Relaxed structures from a DFT study of S substituting for Co at the Σ11 (113)[1-10] symmetric tilt grain boundary in fluorite CoSi2

They can include metastable forms and reference structures, such as a clean host or a free molecule. Learned potentials proposed many of the starting structures, and made any amorphous part.

A periodic cell (Co59SSi120), relaxed in r2SCAN with the first 26 atoms held:
180
Lattice="9.3966 6.233 0 -5.638 6.233 0 0 0 24.167" pbc="T T T"
Si -1.751 3.025 0.036
Si 1.753 2.995 0.038
Si 3.632 9.229 0.038
Si 0.128 9.258 0.036
Si -3.774 4.719 1.103
Si 3.744 4.719 1.103
Si 0.012 4.784 1.135
Si 1.891 11.017 1.135
Si -1.89 6.442 1.382
Si 5.627 6.442 1.382
Si 0.009 0.153 1.489
Si 1.889 6.386 1.489
Si 1.903 6.186 22.574
Si 3.783 12.419 22.574
Si -1.891 6.326 22.694
Si 5.626 6.326 22.694
Co -0.003 2.228 22.853
Co 1.876 8.461 22.853
Si -3.765 4.527 23.04
Si 3.752 4.527 23.04
Si -0.001 4.692 23.037
Si 1.878 10.925 23.037
Co -3.831 6.83 24.094
Co 3.687 6.83 24.094
Co 0.06 6.886 24.142
Co 7.578 6.886 24.142
Co 1.87 4.043 2.049
Co -1.873 4.107 2.027
Co 5.644 4.107 2.026
Co 3.748 10.276 2.048
Si 1.881 1.766 2.289
Si -0.003 8.03 2.281
Si 3.762 7.998 2.282
Si 7.517 8.03 2.283
Si -0.013 3.481 3.277
Si 3.768 3.481 3.263
Si 1.868 9.716 3.276
Si 5.645 9.714 3.262
Co -1.876 7.437 3.447
Co 5.641 7.436 3.445
Co -0.002 1.208 3.479
Co 1.876 7.442 3.476
Si -1.884 5.195 4.045
Si 1.877 5.188 4.041
Si 5.642 5.193 4.045
Si 3.759 11.423 4.037
Si -3.753 6.877 4.726
Si -0.007 6.879 4.729
Si 3.765 6.868 4.712
Si 7.509 6.88 4.729
Co -3.764 4.619 5.233
Co -0.005 4.624 5.241
Co 3.759 4.618 5.233
Co 1.883 10.858 5.243
Si -0.006 2.323 5.544
Si -1.883 8.548 5.539
Si 5.643 8.548 5.533
Si 1.879 8.558 5.535
Si -1.888 4.045 6.414
Si 1.878 4.034 6.41
Si 5.638 4.044 6.41
Si 3.76 10.28 6.418
Co 1.87 1.744 6.733
Co -0.003 7.988 6.739
Co 3.763 7.97 6.713
Co 7.514 7.984 6.743
Si -3.781 5.729 7.224
Si -0.009 5.726 7.224
Si 3.766 5.718 7.222
Si 7.539 5.732 7.227
Si -0.002 1.177 7.939
Si -1.888 7.418 7.929
Si 1.883 7.428 7.893
Si 5.635 7.41 7.941
Co 1.877 5.148 8.468
Co -1.902 5.176 8.457
Co 5.662 5.161 8.461
Co 3.755 11.388 8.502
Si -1.898 2.89 8.714
Si 1.874 2.877 8.719
Si 0.011 9.11 8.72
Si 3.765 9.076 8.663
Si -0.072 4.579 9.625
Si 3.818 4.552 9.623
Si -3.69 4.593 9.672
Si 1.817 10.817 9.655
Co -0.014 2.315 9.965
Co -1.883 8.513 9.961
Co 1.915 8.507 10.017
Co 5.607 8.53 9.989
Si 1.851 6.291 10.259
Si -0.004 0.054 10.495
Si -1.937 6.18 10.526
Si 5.686 6.151 10.522
Co 3.748 10.222 10.757
Si 1.872 1.662 10.92
Si -0.012 7.874 10.925
Si 7.493 7.891 10.924
Si 3.796 7.752 10.951
S 1.896 4.995 12.038
Co -3.857 5.645 12.038
Co -0.236 5.673 12.01
Co 7.612 5.67 12.033
Si -0.189 3.234 12.06
Si 3.98 3.197 12.065
Co 4.043 5.577 12.053
Si 2.014 9.506 12.115
Si 5.506 9.484 12.112
Si 1.864 1.592 13.166
Si 3.805 7.698 13.221
Si -0.034 7.771 13.188
Si 7.532 7.794 13.183
Si -1.947 6.106 13.539
Si 5.712 6.076 13.573
Si 3.767 12.384 13.578
Si 1.864 6.204 13.851
Co 0.001 2.253 14.132
Co -1.895 8.443 14.133
Co 1.892 8.407 14.105
Co 5.65 8.426 14.131
Si -3.764 4.489 14.371
Si 1.898 10.715 14.381
Si -0.069 4.496 14.478
Si 3.824 4.471 14.483
Si -1.892 2.793 15.382
Si 1.878 2.778 15.382
Si 0.012 9.01 15.378
Si 3.772 9.013 15.375
Co 1.88 5.047 15.634
Co -1.925 5.078 15.595
Co 5.688 5.05 15.61
Co 3.761 11.292 15.566
Si 0.002 1.083 16.124
Si -1.887 7.318 16.147
Si 5.647 7.306 16.149
Si 1.885 7.329 16.2
Si 7.544 5.626 16.845
Si -3.778 5.612 16.865
Si -0.024 5.622 16.853
Si 3.785 5.607 16.873
Co 7.528 7.875 17.346
Co 1.873 1.63 17.353
Co -0.005 7.874 17.352
Co 3.77 7.87 17.354
Si 3.768 10.171 17.648
Si -1.895 3.943 17.66
Si 1.884 3.923 17.678
Si 5.642 3.935 17.672
Si 0.001 2.204 18.532
Si -1.884 8.429 18.54
Si 1.883 8.441 18.535
Si 5.649 8.431 18.538
Co -0.005 4.509 18.834
Co 1.891 10.745 18.832
Co -3.762 4.494 18.873
Co 3.762 4.492 18.875
Si -3.765 6.752 19.343
Si 0.005 6.753 19.343
Si 3.756 6.751 19.343
Si 7.526 6.757 19.34
Si -1.877 5.063 20.056
Si 1.874 5.064 20.051
Si 5.65 5.062 20.054
Si 3.758 11.296 20.055
Co 0.001 1.075 20.597
Co -1.877 7.297 20.599
Co 1.881 7.308 20.595
Co 5.643 7.296 20.598
Si 3.765 3.35 20.837
Si -0.008 3.389 20.772
Si 1.875 9.625 20.773
Si 5.643 9.584 20.835
Si 1.952 1.626 21.772
Si -0.08 7.881 21.791
Si 3.833 7.86 21.773
Si 7.438 7.881 21.791
Co 1.85 3.91 22.086
Co -1.855 3.961 22.101
Co 5.663 3.962 22.101
Co 3.729 10.142 22.089

A slab (Co59SSi120, net moment 0.8 μB), relaxed in r2SCAN with the first 26 atoms held:
180
Lattice="9.3966 6.233 0 -5.638 6.233 0 0 0 36.9" pbc="T T F"
Si 1.898 6.158 16.86
Si 3.777 12.391 16.86
Si -1.894 6.297 16.988
Si 5.623 6.297 16.988
Co -0.006 2.196 17.152
Co 1.874 8.429 17.152
Si -3.769 4.502 17.34
Si 3.748 4.502 17.34
Si -0.004 4.662 17.339
Si 1.875 10.895 17.339
Co -3.834 6.801 18.39
Co 3.683 6.801 18.39
Co 0.057 6.857 18.439
Co 7.574 6.857 18.439
Si -1.757 2.994 18.504
Si 1.75 2.966 18.503
Si 0.123 9.226 18.504
Si 3.63 9.199 18.503
Si -3.775 4.689 19.567
Si 3.742 4.689 19.567
Si 0.009 4.753 19.599
Si 1.889 10.986 19.599
Si -1.894 6.41 19.857
Si 5.624 6.41 19.857
Si 0.006 0.122 19.954
Si 1.886 6.355 19.954
Si -0.046 3.308 6.502
Si 1.834 9.541 6.503
Co 0.043 5.592 6.836
Co 7.56 5.592 6.836
Si 0.107 7.9 7.226
Si 7.625 7.9 7.225
Si 1.734 1.738 7.258
Si 3.613 7.971 7.258
Si -1.784 6.137 7.972
Si 5.734 6.137 7.972
Si -5.604 6.227 7.971
Si 1.913 6.227 7.971
Co -1.922 8.365 8.243
Co 5.595 8.365 8.243
Co -0.018 2.236 8.614
Co 1.861 8.47 8.615
Si -3.781 4.382 8.699
Si 3.736 4.382 8.699
Si 0.026 4.477 8.771
Si 1.906 10.711 8.771
Si -1.975 2.722 9.588
Si 1.93 2.734 9.624
Si -0.096 8.955 9.588
Si 3.81 8.967 9.623
Co -1.923 5.003 9.905
Co 1.917 5.003 9.946
Co 5.594 5.003 9.905
Co 3.797 11.237 9.946
Si -1.897 7.275 10.334
Si 5.621 7.275 10.334
Si -0.006 0.996 10.456
Si 1.873 7.228 10.457
Si -0.017 5.571 11.12
Si 7.501 5.571 11.12
Si -3.75 5.572 11.176
Si 3.767 5.572 11.176
Co 1.9 1.593 11.616
Co -0.039 7.818 11.599
Co 3.779 7.826 11.616
Co 7.478 7.818 11.599
Si -1.896 3.873 11.955
Si 1.89 3.88 11.966
Si 5.621 3.873 11.955
Si 3.769 10.113 11.966
Si -0.014 2.16 12.794
Si -1.883 8.397 12.834
Si 1.866 8.393 12.794
Si 5.634 8.397 12.834
Co -0.008 4.466 13.11
Co 1.871 10.699 13.11
Co -3.758 4.452 13.177
Co 3.759 4.452 13.177
Si -3.767 6.714 13.621
Si 0 6.715 13.613
Si 3.751 6.714 13.621
Si 7.517 6.715 13.613
Si -1.875 5.024 14.346
Si 1.865 5.026 14.338
Si 5.642 5.024 14.346
Si 3.744 11.259 14.338
Co -0.007 1.048 14.874
Co -1.88 7.261 14.885
Co 1.873 7.281 14.874
Co 5.637 7.261 14.884
Si 3.762 3.315 15.136
Si -0.011 3.357 15.059
Si 5.642 9.548 15.136
Si 1.868 9.591 15.059
Si 1.946 1.595 16.057
Si 3.825 7.829 16.057
Si -0.081 7.85 16.076
Si 7.436 7.85 16.075
Co -1.856 3.929 16.399
Co 1.845 3.88 16.38
Co 5.661 3.929 16.399
Co 3.724 10.113 16.38
Co 1.869 4.015 20.517
Co -1.876 4.08 20.499
Co 5.64 4.077 20.498
Co 3.748 10.249 20.516
Si 1.878 1.738 20.765
Si -0.009 7.999 20.757
Si 3.757 7.971 20.76
Si 7.513 8.001 20.761
Si -0.012 3.453 21.748
Si 3.764 3.457 21.745
Si 1.867 9.686 21.744
Si 5.644 9.691 21.741
Co -1.882 7.414 21.932
Co 1.873 7.411 21.949
Co 5.636 7.413 21.929
Co -0.003 1.179 21.952
Si -1.886 5.17 22.526
Si 1.878 5.16 22.513
Si 5.63 5.17 22.519
Si 3.755 11.397 22.51
Si 3.76 6.845 23.197
Si -3.757 6.858 23.222
Si -0.008 6.859 23.221
Si 7.51 6.861 23.218
Co -3.766 4.593 23.719
Co 0.004 4.598 23.705
Co 3.753 4.592 23.723
Co 1.874 10.835 23.704
Si -0.006 2.3 24.02
Si -1.895 8.52 24.035
Si 1.868 8.537 24.008
Si 5.627 8.523 24.022
Si -1.874 4.023 24.885
Si 1.872 4.005 24.901
Si 5.64 4.022 24.892
Si 3.748 10.242 24.88
Co 3.727 7.936 25.209
Co 0.012 7.971 25.238
Co 7.525 7.972 25.236
Co 1.844 1.719 25.253
Si -3.774 5.71 25.703
Si 0.019 5.72 25.68
Si 3.751 5.695 25.717
Si 7.545 5.725 25.678
Si -1.887 7.402 26.419
Si 5.628 7.412 26.414
Si -0.022 1.164 26.501
Si 1.86 7.411 26.479
Co -1.829 5.164 26.892
Co 5.694 5.169 26.913
Co 3.723 11.354 26.942
Co 1.844 5.131 26.954
Si -1.885 2.87 27.232
Si 0.039 9.111 27.237
Si 3.696 9.059 27.159
Si 1.801 2.841 27.266
Si -3.683 4.638 28.021
Si -0.022 4.506 28.109
Si 3.797 4.603 28.05
Si 1.811 10.78 28.17
Co -1.888 8.632 28.308
Co 5.559 8.616 28.35
Co -0.063 2.263 28.572
Co 1.868 8.529 28.563
Si 2.016 6.319 28.818
Si 5.622 6.38 28.834
Si 0.025 0.041 28.938
Si -1.831 6.307 28.925
Co 3.782 10.197 29.228
Si 1.938 1.733 29.614
Si -0.077 7.93 29.587
Si 7.387 8.04 29.57
Si 3.772 7.916 29.685
Co -3.739 5.699 29.968
Co 3.805 5.696 30.041
Si 5.822 9.756 30.39
Si 3.786 3.07 30.482
S 3.731 4.64 31.872

A slab (Co59SSi120, net moment 0.7 μB), relaxed in r2SCAN with the first 26 atoms held:
180
Lattice="9.3966 6.233 0 -5.638 6.233 0 0 0 36.9" pbc="T T F"
Si 1.898 6.158 16.86
Si 3.777 12.391 16.86
Si -1.894 6.297 16.988
Si 5.623 6.297 16.988
Co -0.006 2.196 17.152
Co 1.874 8.429 17.152
Si -3.769 4.502 17.34
Si 3.748 4.502 17.34
Si -0.004 4.662 17.339
Si 1.875 10.895 17.339
Co -3.834 6.801 18.39
Co 3.683 6.801 18.39
Co 0.057 6.857 18.439
Co 7.574 6.857 18.439
Si -1.757 2.994 18.504
Si 1.75 2.966 18.503
Si 0.123 9.226 18.504
Si 3.63 9.199 18.503
Si -3.775 4.689 19.567
Si 3.742 4.689 19.567
Si 0.009 4.753 19.599
Si 1.889 10.986 19.599
Si -1.894 6.41 19.857
Si 5.624 6.41 19.857
Si 0.006 0.122 19.954
Si 1.886 6.355 19.954
Si -0.072 3.283 6.491
Si 1.843 9.552 6.464
S 3.593 5.907 6.573
Co -0.025 5.577 6.805
Co 7.563 5.593 6.818
Si 0.101 7.895 7.18
Si 7.586 7.888 7.226
Si 3.727 8.121 7.183
Si 1.738 1.728 7.26
Si 5.714 6.196 7.93
Si -1.821 6.121 7.984
Si 1.795 6.211 8.009
Si 3.771 12.449 7.979
Co -1.908 8.352 8.241
Co 5.618 8.426 8.313
Co 1.904 8.414 8.526
Co -0.024 2.217 8.596
Si -3.77 4.417 8.736
Si 1.876 10.686 8.747
Si 3.742 4.325 8.766
Si 0.008 4.457 8.756
Si -1.952 2.728 9.62
Si 1.916 2.713 9.615
Si -0.04 8.943 9.563
Si 3.781 8.949 9.65
Co -1.9 5.017 9.933
Co 1.916 4.995 9.911
Co 5.575 5.014 9.86
Co 3.774 11.23 9.937
Si -1.88 7.284 10.335
Si 5.622 7.279 10.343
Si 1.894 7.252 10.441
Si -0.019 0.993 10.454
Si 0.005 5.576 11.124
Si 7.48 5.565 11.103
Si -3.758 5.563 11.169
Si 3.76 5.569 11.175
Co 1.898 1.587 11.61
Co -0.024 7.827 11.592
Co 3.778 7.814 11.632
Co 7.482 7.805 11.619
Si 5.621 3.886 11.929
Si -1.896 3.866 11.963
Si 1.891 3.878 11.959
Si 3.766 10.106 11.962
Si -0.008 2.157 12.796
Si -1.88 8.395 12.822
Si 1.868 8.394 12.795
Si 5.634 8.393 12.838
Co -0.004 4.463 13.111
Co 1.87 10.7 13.105
Co 3.761 4.448 13.174
Co -3.763 4.452 13.176
Si -3.766 6.713 13.619
Si 0.002 6.716 13.605
Si 3.753 6.709 13.628
Si 7.515 6.711 13.625
Si -1.875 5.023 14.342
Si 1.868 5.025 14.335
Si 5.642 5.023 14.341
Si 3.742 11.257 14.338
Co -0.005 1.046 14.876
Co -1.878 7.26 14.88
Co 1.872 7.28 14.876
Co 5.637 7.26 14.893
Si 3.763 3.313 15.134
Si -0.01 3.356 15.059
Si 5.64 9.548 15.135
Si 1.867 9.591 15.057
Si 1.947 1.595 16.055
Si 3.825 7.829 16.061
Si -0.081 7.851 16.073
Si 7.436 7.85 16.078
Co -1.855 3.93 16.398
Co 1.845 3.88 16.38
Co 5.661 3.929 16.399
Co 3.723 10.114 16.38
Co 1.869 4.017 20.518
Co -1.876 4.077 20.498
Co 5.641 4.078 20.5
Co 3.748 10.25 20.517
Si 1.877 1.738 20.764
Si -0.006 8 20.758
Si 3.759 7.971 20.758
Si 7.512 7.999 20.759
Si -0.013 3.452 21.746
Si 3.763 3.461 21.745
Si 1.868 9.688 21.747
Si 5.643 9.691 21.742
Co -1.881 7.416 21.932
Co 1.878 7.413 21.946
Co 5.636 7.414 21.93
Co -0.004 1.178 21.952
Si -1.888 5.171 22.518
Si 1.879 5.162 22.513
Si 5.631 5.171 22.522
Si 3.752 11.396 22.51
Si 3.761 6.847 23.204
Si -3.758 6.854 23.214
Si -0.004 6.856 23.213
Si 7.509 6.859 23.22
Co -3.768 4.593 23.718
Co 0.001 4.597 23.702
Co 3.755 4.596 23.728
Co 1.875 10.835 23.71
Si -0.011 2.299 24.017
Si -1.893 8.526 24.029
Si 1.878 8.536 24.005
Si 5.628 8.52 24.028
Si -1.875 4.011 24.872
Si 1.87 4.006 24.896
Si 5.64 4.032 24.899
Si 3.748 10.244 24.887
Co 1.839 1.721 25.24
Co 3.728 7.937 25.222
Co 0.023 7.978 25.221
Co 7.526 7.964 25.242
Si -3.779 5.711 25.701
Si 0.024 5.726 25.675
Si 3.752 5.698 25.726
Si 7.535 5.721 25.691
Si -1.884 7.371 26.369
Si 5.628 7.408 26.43
Si -0.018 1.169 26.506
Si 1.862 7.41 26.499
Co -1.828 5.147 26.869
Co 1.843 5.141 26.94
Co 5.678 5.173 26.937
Co 3.721 11.358 26.946
Si -1.872 2.87 27.234
Si 0.043 9.112 27.217
Si 3.697 9.062 27.169
Si 1.804 2.852 27.259
Si -3.677 4.648 28.02
Si -0.021 4.528 28.138
Si 3.772 4.563 28.075
Co -1.881 8.547 28.25
Si 1.809 10.783 28.174
Co 5.572 8.631 28.34
Co -0.056 2.276 28.58
Co 1.873 8.533 28.578
Si 0.04 0.058 28.929
Si -1.825 6.307 28.912
Si 1.963 6.281 28.867
Si 5.64 6.369 28.906
Co 3.789 10.209 29.233
Si 1.985 1.792 29.608
Si -0.109 8.092 29.56
Si 7.389 8.058 29.579
Si 3.788 7.93 29.685
Co -3.73 5.728 29.964
Co 3.786 5.678 30.019
Si 3.726 3.406 30.362
Si 5.818 9.773 30.393

A slab (Co59SSi120, net moment 1.2 μB), relaxed in r2SCAN with the first 26 atoms held:
180
Lattice="9.3966 6.233 0 -5.638 6.233 0 0 0 36.9" pbc="T T F"
Si 1.898 6.158 16.86
Si 3.777 12.391 16.86
Si -1.894 6.297 16.988
Si 5.623 6.297 16.988
Co -0.006 2.196 17.152
Co 1.874 8.429 17.152
Si -3.769 4.502 17.34
Si 3.748 4.502 17.34
Si -0.004 4.662 17.339
Si 1.875 10.895 17.339
Co -3.834 6.801 18.39
Co 3.683 6.801 18.39
Co 0.057 6.857 18.439
Co 7.574 6.857 18.439
Si -1.757 2.994 18.504
Si 1.75 2.966 18.503
Si 0.123 9.226 18.504
Si 3.63 9.199 18.503
Si -3.775 4.689 19.567
Si 3.742 4.689 19.567
Si 0.009 4.753 19.599
Si 1.889 10.986 19.599
Si -1.894 6.41 19.857
Si 5.624 6.41 19.857
Si 0.006 0.122 19.954
Si 1.886 6.355 19.954
Si 1.95 9.558 6.441
Si -0.214 3.54 6.508
S 3.823 3.16 6.793
Co 7.566 5.59 6.832
Co -0.061 5.711 6.882
Si 0.171 7.959 6.927
Si 7.595 7.872 7.212
Si 3.662 7.984 7.297
Si 2.332 1.691 7.612
Si -2.009 5.977 7.843
Si 1.894 6.192 7.904
Si 5.723 6.183 7.959
Si 3.741 12.358 8.014
Co 0.239 2.142 8.265
Co 5.644 8.41 8.322
Co 1.773 8.441 8.528
Si 3.748 4.566 8.602
Si -3.789 4.426 8.698
Si 0.021 4.478 8.768
Si 1.893 10.69 8.765
Si -1.828 2.738 9.532
Si 3.75 8.972 9.615
Si 1.883 2.753 9.73
Si -0.017 8.956 9.686
Co -1.882 5.039 9.927
Co 1.95 4.966 9.898
Co 5.547 4.966 9.871
Co 3.754 11.251 9.985
Si 5.629 7.275 10.336
Si 0.013 1.054 10.372
Si 1.879 7.236 10.421
Si -1.915 7.283 10.36
Si 0.021 5.558 11.126
Si 7.47 5.579 11.114
Si -3.761 5.561 11.167
Si 3.761 5.593 11.197
Co 7.512 7.839 11.543
Co 1.881 1.6 11.632
Co -0.035 7.801 11.617
Co 3.775 7.83 11.613
Si -1.898 3.888 11.947
Si 1.888 3.9 11.988
Si 5.623 3.879 11.963
Si 3.777 10.106 11.981
Si -0.018 2.16 12.796
Si -1.886 8.38 12.848
Si 1.87 8.392 12.791
Si 5.652 8.395 12.805
Co -0.003 4.467 13.117
Co 1.868 10.703 13.107
Co -3.756 4.45 13.183
Co 3.761 4.453 13.18
Si -3.768 6.711 13.621
Si -0.008 6.713 13.632
Si 3.757 6.721 13.618
Si 7.522 6.728 13.58
Si -1.87 5.025 14.348
Si 1.87 5.029 14.348
Si 3.74 11.26 14.338
Si 5.646 5.029 14.352
Co -0.01 1.047 14.874
Co -1.885 7.262 14.9
Co 1.871 7.28 14.869
Co 5.647 7.263 14.871
Si 3.762 3.313 15.138
Si -0.011 3.353 15.061
Si 5.641 9.545 15.133
Si 1.87 9.591 15.057
Si 1.94 1.594 16.062
Si 3.828 7.829 16.05
Si 7.437 7.849 16.072
Si -0.08 7.85 16.078
Co -1.857 3.927 16.4
Co 1.845 3.881 16.382
Co 5.662 3.929 16.398
Co 3.726 10.113 16.381
Co 1.868 4.015 20.517
Co -1.876 4.079 20.499
Co 5.641 4.078 20.499
Co 3.748 10.249 20.517
Si 1.878 1.737 20.759
Si -0.006 8 20.758
Si 3.758 7.971 20.759
Si 7.511 8 20.757
Si -0.013 3.453 21.746
Si 3.764 3.459 21.744
Si 1.866 9.687 21.746
Si 5.643 9.692 21.744
Co -0.004 1.18 21.95
Co -1.881 7.415 21.93
Co 1.876 7.413 21.95
Co 5.636 7.415 21.931
Si -1.888 5.171 22.521
Si 1.877 5.164 22.509
Si 5.63 5.171 22.52
Si 3.756 11.397 22.509
Si -3.758 6.849 23.203
Si 3.76 6.849 23.203
Si -0.006 6.861 23.22
Si 7.51 6.861 23.221
Co -3.765 4.593 23.724
Co -0.001 4.601 23.704
Co 3.752 4.593 23.724
Co 1.878 10.835 23.704
Si -0.01 2.302 24.013
Si -1.891 8.521 24.03
Si 1.869 8.535 24.013
Si 5.626 8.521 24.03
Si -1.874 4.028 24.89
Si 1.869 4.009 24.887
Si 5.643 4.027 24.89
Si 3.748 10.242 24.887
Co 1.843 1.705 25.224
Co 3.723 7.938 25.225
Co 0.012 7.976 25.238
Co 7.529 7.976 25.238
Si -3.77 5.705 25.711
Si 0.033 5.728 25.675
Si 3.747 5.705 25.711
Si 7.55 5.728 25.675
Si -1.886 7.408 26.418
Si 5.631 7.407 26.418
Si -0.024 1.167 26.505
Si 1.855 7.4 26.505
Co 1.842 5.126 26.946
Co -1.815 5.177 26.904
Co 5.702 5.177 26.904
Co 3.721 11.359 26.947
Si 1.808 2.824 27.175
Si -1.876 2.875 27.232
Si 0.003 9.108 27.232
Si 3.687 9.057 27.176
Si -3.681 4.613 28.012
Si 3.836 4.613 28.012
Si -0.068 4.551 28.167
Si 1.812 10.784 28.167
Co -1.944 8.599 28.337
Co 5.573 8.599 28.337
Co -0.043 2.299 28.575
Co 1.836 8.532 28.575
Si 0.011 0.061 28.933
Si -1.862 6.331 28.938
Si 1.89 6.294 28.933
Si 5.656 6.331 28.938
Co 1.912 3.968 29.23
Co 3.792 10.2 29.23
Si 3.79 7.928 29.65
Si -0.124 8.046 29.569
Si 7.393 8.047 29.569
Si 1.911 1.695 29.65
Co -3.762 5.688 29.964
Co 3.756 5.687 29.964
Si 3.923 3.505 30.415
Si 5.802 9.738 30.415

A slab (Co59SSi120, net moment 1.2 μB), relaxed in r2SCAN with the first 26 atoms held:
180
Lattice="9.3966 6.233 0 -5.638 6.233 0 0 0 36.9" pbc="T T F"
Si 1.898 6.158 16.86
Si 3.777 12.391 16.86
Si -1.894 6.297 16.988
Si 5.623 6.297 16.988
Co -0.006 2.196 17.152
Co 1.874 8.429 17.152
Si -3.769 4.502 17.34
Si 3.748 4.502 17.34
Si -0.004 4.662 17.339
Si 1.875 10.895 17.339
Co -3.834 6.801 18.39
Co 3.683 6.801 18.39
Co 0.057 6.857 18.439
Co 7.574 6.857 18.439
Si -1.757 2.994 18.504
Si 1.75 2.966 18.503
Si 0.123 9.226 18.504
Si 3.63 9.199 18.503
Si -3.775 4.689 19.567
Si 3.742 4.689 19.567
Si 0.009 4.753 19.599
Si 1.889 10.986 19.599
Si -1.894 6.41 19.857
Si 5.624 6.41 19.857
Si 0.006 0.122 19.954
Si 1.886 6.355 19.954
Si 1.742 9.165 6.292
Si 0.071 3.393 6.377
S 7.092 5.248 6.537
Co 0.01 5.592 6.874
Si 1.832 1.871 7.209
Si -1.872 2.19 7.151
Si 0.031 7.848 7.278
Si 3.665 7.971 7.25
Si -1.838 6.129 8.002
Si 5.539 6.126 7.982
Si 1.88 6.18 7.978
Si -5.336 6.236 8.112
Co 5.639 8.358 8.222
Co -1.919 8.403 8.293
Co -0.045 2.147 8.427
Co 1.897 8.436 8.525
Si -3.729 4.372 8.706
Si 3.747 4.412 8.677
Si 0.01 4.432 8.784
Si 1.872 10.633 8.795
Si -1.905 2.71 9.637
Si 1.872 2.731 9.621
Si 3.816 8.948 9.608
Si -0.052 8.953 9.591
Co 1.915 4.994 9.946
Co 5.646 5.018 9.898
Co 3.761 11.231 9.891
Co -1.912 4.989 9.96
Si -1.904 7.277 10.348
Si -0.008 1.039 10.43
Si 1.877 7.243 10.434
Si 5.641 7.288 10.357
Si 0 5.577 11.127
Si 7.517 5.575 11.137
Si -3.775 5.566 11.174
Si 3.775 5.565 11.159
Co 1.88 1.593 11.613
Co -0.033 7.827 11.596
Co 3.785 7.827 11.608
Co 7.495 7.816 11.612
Si 5.622 3.878 11.949
Si -1.893 3.869 11.984
Si 1.89 3.876 11.968
Si 3.768 10.112 11.951
Si -0.008 2.162 12.807
Si -1.889 8.393 12.824
Si 1.872 8.393 12.787
Si 5.638 8.391 12.832
Co -0.005 4.468 13.119
Co 1.878 10.699 13.115
Co -3.767 4.45 13.174
Co 3.759 4.455 13.172
Si -3.764 6.717 13.616
Si -0.003 6.719 13.607
Si 3.751 6.715 13.613
Si 7.518 6.715 13.623
Si -1.878 5.029 14.348
Si 1.869 5.028 14.338
Si 5.644 5.025 14.343
Si 3.745 11.262 14.341
Co -0.004 1.045 14.879
Co -1.88 7.264 14.888
Co 1.872 7.28 14.872
Co 5.636 7.261 14.888
Si 3.762 3.316 15.13
Si -0.009 3.356 15.063
Si 5.641 9.547 15.136
Si 1.87 9.588 15.06
Si 1.946 1.595 16.059
Si 3.823 7.828 16.056
Si 7.435 7.849 16.078
Si -0.081 7.851 16.074
Co -1.856 3.929 16.398
Co 1.846 3.88 16.381
Co 5.661 3.93 16.398
Co 3.725 10.113 16.381
Co 1.869 4.015 20.518
Co -1.876 4.079 20.499
Co 5.641 4.078 20.499
Co 3.748 10.248 20.518
Si 1.879 1.738 20.759
Si -0.006 7.999 20.758
Si 3.758 7.971 20.759
Si 7.511 8 20.758
Si -0.013 3.453 21.745
Si 3.764 3.459 21.744
Si 1.866 9.686 21.746
Si 5.643 9.692 21.744
Co -0.004 1.18 21.95
Co -1.881 7.415 21.93
Co 5.636 7.415 21.93
Co 1.876 7.413 21.95
Si -1.888 5.171 22.521
Si 1.877 5.164 22.509
Si 5.63 5.171 22.52
Si 3.756 11.397 22.509
Si -3.758 6.849 23.203
Si 3.76 6.848 23.203
Si -0.007 6.861 23.221
Si 7.51 6.861 23.221
Co -3.765 4.593 23.724
Co -0.001 4.601 23.704
Co 3.753 4.593 23.724
Co 1.878 10.835 23.704
Si -0.01 2.302 24.013
Si -1.891 8.521 24.03
Si 1.869 8.535 24.013
Si 5.626 8.521 24.03
Si -1.874 4.027 24.89
Si 1.869 4.009 24.887
Si 5.643 4.027 24.89
Si 3.748 10.242 24.887
Co 1.843 1.705 25.224
Co 3.723 7.938 25.224
Co 0.012 7.976 25.238
Co 7.529 7.976 25.238
Si -3.77 5.705 25.711
Si 0.033 5.728 25.675
Si 3.747 5.705 25.711
Si 7.55 5.728 25.675
Si -1.886 7.408 26.418
Si 5.631 7.407 26.418
Si -0.024 1.167 26.505
Si 1.855 7.4 26.505
Co 1.842 5.126 26.947
Co -1.815 5.177 26.904
Co 5.702 5.177 26.904
Co 3.721 11.359 26.946
Si 1.808 2.824 27.175
Si -1.876 2.875 27.232
Si 0.004 9.108 27.232
Si 3.688 9.057 27.175
Si -3.681 4.612 28.012
Si 3.836 4.612 28.012
Si -0.068 4.551 28.167
Si 1.812 10.784 28.167
Co -1.944 8.599 28.337
Co 5.573 8.599 28.337
Co -0.043 2.299 28.575
Co 1.837 8.532 28.575
Si 0.01 0.06 28.933
Si -1.862 6.331 28.938
Si 1.89 6.294 28.933
Si 5.655 6.331 28.938
Co 1.913 3.967 29.229
Co 3.792 10.2 29.229
Si 1.911 1.694 29.65
Si 3.79 7.928 29.65
Si -0.124 8.047 29.569
Si 7.393 8.046 29.569
Co -3.762 5.687 29.964
Co 3.756 5.688 29.964
Si 3.923 3.505 30.415
Si 5.802 9.738 30.415
